Relaxed point defects in WSi2 (P6222)

Each is one defect in a periodic cell, named by the atoms that it adds and removes. Nearby atoms may have rearranged, and its site needn't be the most stable one. Unless it was free, the lattice is the bulk crystal's, which may come from another functional.

W in place of one Si atom (Si107W55, charge +2), relaxed in r2SCAN:
162
Lattice="0 0 13.2184 13.7386 0 0 6.8693 11.898 0" pbc="T T T"
W 6.869 0.002 -0.001
Si 9.143 1.301 0.001
Si 2.31 2.682 0.023
W 4.583 3.964 0.002
W 13.737 3.99 -0.001
Si 16.038 5.272 -0.001
W 6.869 7.923 0
W 11.447 7.939 0.002
Si 6.869 10.592 0.001
W 9.161 11.897 0.021
Si 3.477 0.644 2.22
Si 8.035 0.649 2.207
Si 12.594 0.636 2.229
W 5.725 1.986 2.204
W 10.298 1.989 2.208
Si 3.425 3.332 2.213
Si 7.989 3.322 2.203
Si 12.561 3.302 2.207
Si 5.752 4.617 2.205
Si 10.325 4.619 2.196
Si 14.925 4.643 2.225
W 8.014 5.948 2.202
W 12.605 5.95 2.185
W 3.438 5.956 2.203
Si 5.705 7.28 2.203
Si 10.277 7.291 2.197
Si 14.868 7.293 2.204
Si 8.032 8.576 2.206
Si 12.615 8.584 2.199
Si 17.194 8.578 2.203
W 5.723 9.902 2.206
W 10.302 9.921 2.189
W 14.884 9.917 2.201
Si 7.963 11.243 2.197
Si 12.579 11.251 2.205
Si 17.156 11.252 2.195
W 14.882 2.008 2.27
Si 1.122 0.628 4.418
Si 5.706 0.645 4.407
Si 10.278 0.643 4.41
W 3.436 1.988 4.401
W 8.014 1.986 4.405
W 12.602 1.981 4.405
Si 5.75 3.322 4.408
Si 10.323 3.323 4.403
Si 14.92 3.341 4.429
Si 3.42 4.624 4.412
Si 7.994 4.614 4.407
Si 12.575 4.619 4.402
W 5.727 5.95 4.409
W 10.311 5.953 4.397
W 14.883 5.958 4.411
Si 8.037 7.284 4.407
Si 12.613 7.289 4.403
Si 17.197 7.291 4.41
Si 5.703 8.577 4.407
Si 10.286 8.579 4.404
Si 14.861 8.585 4.407
W 8.021 9.911 4.406
W 12.592 9.915 4.403
W 17.172 9.92 4.405
Si 10.325 11.246 4.407
Si 19.482 11.243 4.417
Si 14.903 11.251 4.407
W 2.293 0.005 6.608
W 6.87 -0.001 6.61
W 11.446 0.005 6.61
Si 4.584 1.298 6.604
Si 9.156 1.298 6.608
Si 13.738 1.297 6.605
Si 2.298 2.668 6.612
Si 6.87 2.669 6.606
Si 11.442 2.667 6.599
W 4.578 3.969 6.611
W 9.161 3.969 6.608
W 13.738 3.968 6.607
Si 6.869 5.266 6.606
Si 11.447 5.272 6.602
Si 16.03 5.272 6.61
Si 4.581 6.637 6.609
Si 9.158 6.638 6.603
Si 13.739 6.644 6.605
W 6.869 7.934 6.609
W 11.448 7.937 6.609
W 16.029 7.937 6.608
Si 9.158 9.229 6.605
Si 13.739 9.233 6.607
Si 18.319 9.229 6.607
Si 6.869 10.594 6.605
Si 11.451 10.6 6.606
Si 16.027 10.599 6.606
Si 3.461 0.644 8.804
Si 8.033 0.646 8.807
Si 12.617 0.628 8.796
W 5.726 1.986 8.808
W 10.302 1.989 8.811
W 14.876 1.983 8.806
Si 3.416 3.324 8.812
Si 7.99 3.322 8.807
Si 12.558 3.344 8.782
Si 5.745 4.615 8.808
Si 10.319 4.624 8.802
Si 14.901 4.619 8.812
W 8.012 5.952 8.803
W 12.595 5.959 8.8
W 17.165 5.954 8.818
Si 5.703 7.285 8.808
Si 10.28 7.29 8.805
Si 14.866 7.288 8.813
Si 8.035 8.578 8.808
Si 12.617 8.585 8.807
Si 17.191 8.58 8.811
W 10.306 9.921 8.807
W 14.888 9.914 8.812
W 19.456 9.911 8.807
Si 7.995 11.242 8.795
Si 17.154 11.246 8.808
Si 12.575 11.251 8.809
W 12.595 2.01 10.94
Si 1.151 0.634 10.979
Si 5.704 0.647 11.008
Si 10.261 0.645 10.994
W 3.44 1.987 11.006
W 8.013 1.986 11.009
Si 5.751 3.323 11.013
Si 10.316 3.332 11.003
Si 14.915 3.297 11.01
Si 3.412 4.616 11.02
Si 7.988 4.617 11.009
Si 12.552 4.643 10.989
W 5.725 5.948 11.011
W 14.871 5.947 11.031
W 10.3 5.956 11.009
Si 8.034 7.28 11.013
Si 12.609 7.293 11.01
Si 17.202 7.292 11.019
Si 5.707 8.576 11.01
Si 10.283 8.576 11.011
Si 14.86 8.583 11.017
W 8.016 9.903 11.007
W 12.594 9.917 11.01
W 17.179 9.924 11.03
Si 19.518 11.245 11.019
Si 10.323 11.253 11.02
Si 14.899 11.252 11.01
W 11.447 0.005 13.197
Si 4.595 1.299 13.211
W 13.738 1.393 13.208
Si 6.87 2.669 13.216
Si 11.429 2.683 13.197
W 9.155 3.964 13.215
Si 6.87 5.264 13.215
Si 11.439 5.273 13.212
Si 4.583 6.631 13.217
Si 9.156 6.631 13.214
Si 13.738 6.669 13.216
W 16.029 7.938 13.214
Si 9.158 9.211 13.217
Si 13.738 9.234 13.215
Si 18.319 9.21 13.215
Si 11.466 10.599 13.216
Si 16.009 10.599 13.215

One Si vacancy (Si107W54, charge -4), relaxed in r2SCAN:
161
Lattice="0 0 13.2184 13.7386 0 0 6.8693 11.898 0" pbc="T T T"
W 6.868 -0.001 0.002
Si 4.566 1.31 0.011
Si 11.596 2.572 0.017
Si 6.867 2.665 0.001
W 4.58 3.967 0.009
W 13.736 4.049 0.001
Si 11.448 5.246 0.002
Si 16.027 5.243 0
Si 6.869 5.264 0.001
Si 9.156 6.632 0.005
Si 13.737 6.606 0.001
W 6.868 7.92 0.002
W 11.448 7.929 0.002
W 16.025 7.929 0.002
Si 9.149 9.236 0.009
Si 13.738 9.226 0.001
Si 11.438 10.599 0
Si 16.037 10.599 0.002
Si 6.868 10.744 0.002
W 18.25 11.859 0.006
Si 12.698 0.696 2.022
Si 8.039 0.647 2.195
Si 3.448 0.655 2.215
W 5.731 1.983 2.205
W 10.289 1.992 2.2
Si 3.394 3.307 2.172
Si 8.001 3.317 2.201
Si 12.61 3.289 2.18
Si 5.741 4.611 2.202
Si 10.334 4.603 2.2
Si 14.904 4.61 2.202
W 8.016 5.948 2.211
W 3.437 5.956 2.205
W 12.58 5.955 2.229
Si 5.712 7.288 2.2
Si 10.285 7.283 2.21
Si 14.86 7.28 2.2
Si 8.028 8.59 2.199
Si 12.608 8.576 2.208
Si 17.198 8.582 2.196
W 5.735 9.897 2.203
W 10.313 9.905 2.223
W 14.877 9.912 2.206
Si 7.982 11.286 2.168
Si 12.57 11.251 2.203
Si 17.167 11.259 2.209
W 1.163 1.998 2.265
Si 1.115 0.637 4.407
Si 5.701 0.65 4.412
Si 10.291 0.653 4.396
W 3.452 1.991 4.426
W 8.012 1.982 4.413
W 12.586 1.978 4.411
Si 5.744 3.319 4.409
Si 10.328 3.316 4.403
Si 14.917 3.317 4.409
Si 3.416 4.608 4.399
Si 7.993 4.613 4.407
Si 12.571 4.598 4.399
W 10.299 5.949 4.416
W 5.726 5.951 4.407
W 14.888 5.952 4.41
Si 8.036 7.288 4.406
Si 12.613 7.287 4.412
Si 17.196 7.288 4.405
Si 5.706 8.587 4.405
Si 10.277 8.58 4.412
Si 14.863 8.58 4.406
W 8.017 9.917 4.408
W 12.597 9.919 4.417
W 17.173 9.916 4.403
Si 10.321 11.255 4.409
Si 14.905 11.253 4.406
Si 19.488 11.281 4.358
W 6.868 0 6.611
Si 4.577 1.296 6.616
Si 9.16 1.296 6.603
Si 13.738 1.296 6.61
Si 2.285 2.667 6.615
Si 6.867 2.669 6.61
Si 11.449 2.667 6.605
W 4.581 3.972 6.616
W 9.154 3.971 6.607
W 13.737 3.971 6.611
Si 6.869 5.266 6.61
Si 11.447 5.262 6.608
Si 16.029 5.262 6.611
Si 4.58 6.636 6.609
Si 9.155 6.636 6.611
Si 13.736 6.634 6.61
W 6.868 7.936 6.611
W 11.446 7.936 6.612
W 16.028 7.936 6.611
Si 9.154 9.236 6.614
Si 13.738 9.231 6.61
Si 18.321 9.236 6.607
Si 6.867 10.607 6.61
Si 11.444 10.601 6.612
Si 16.029 10.601 6.608
W 9.158 11.895 6.613
W 18.315 11.895 6.609
Si 12.62 0.638 8.815
Si 3.444 0.654 8.826
Si 8.034 0.651 8.81
W 1.15 1.978 8.81
W 5.724 1.981 8.808
W 10.284 1.992 8.795
Si 3.409 3.317 8.819
Si 7.993 3.318 8.813
Si 12.56 3.316 8.813
Si 5.743 4.613 8.815
Si 10.319 4.609 8.821
Si 14.904 4.6 8.821
W 3.437 5.95 8.805
W 8.01 5.951 8.814
W 12.587 5.952 8.81
Si 5.701 7.288 8.817
Si 10.28 7.288 8.817
Si 14.863 7.286 8.81
Si 8.03 8.588 8.818
Si 12.611 8.58 8.816
Si 17.196 8.581 8.811
W 10.302 9.917 8.818
W 14.877 9.919 8.804
W 19.458 9.917 8.813
Si 12.571 11.253 8.816
Si 17.155 11.255 8.813
Si 7.988 11.282 8.865
Si 5.697 0.647 11.026
Si 10.287 0.655 11.007
W 3.447 1.992 11.022
W 8.005 1.983 11.016
W 12.573 1.999 10.954
Si 5.736 3.317 11.021
Si 10.341 3.307 11.047
Si 14.866 3.291 11.04
Si 3.402 4.603 11.023
Si 7.994 4.611 11.019
Si 12.569 4.61 11.019
W 5.72 5.948 11.009
W 10.298 5.956 11.016
W 14.896 5.954 10.992
Si 8.026 7.288 11.022
Si 12.617 7.281 11.022
Si 17.191 7.283 11.013
Si 5.707 8.59 11.023
Si 10.276 8.582 11.025
Si 14.866 8.576 11.013
W 8.001 9.897 11.02
W 12.597 9.912 11.015
W 17.162 9.905 10.998
Si 10.31 11.259 11.012
Si 14.906 11.251 11.019
Si 19.493 11.287 11.054
Si 1.036 0.697 11.202
Si 9.171 1.31 13.21
Si 2.13 2.566 13.199
W 9.158 3.967 13.214
Si 4.579 6.632 13.215
Si 18.328 9.237 13.211
W 9.225 11.858 13.216
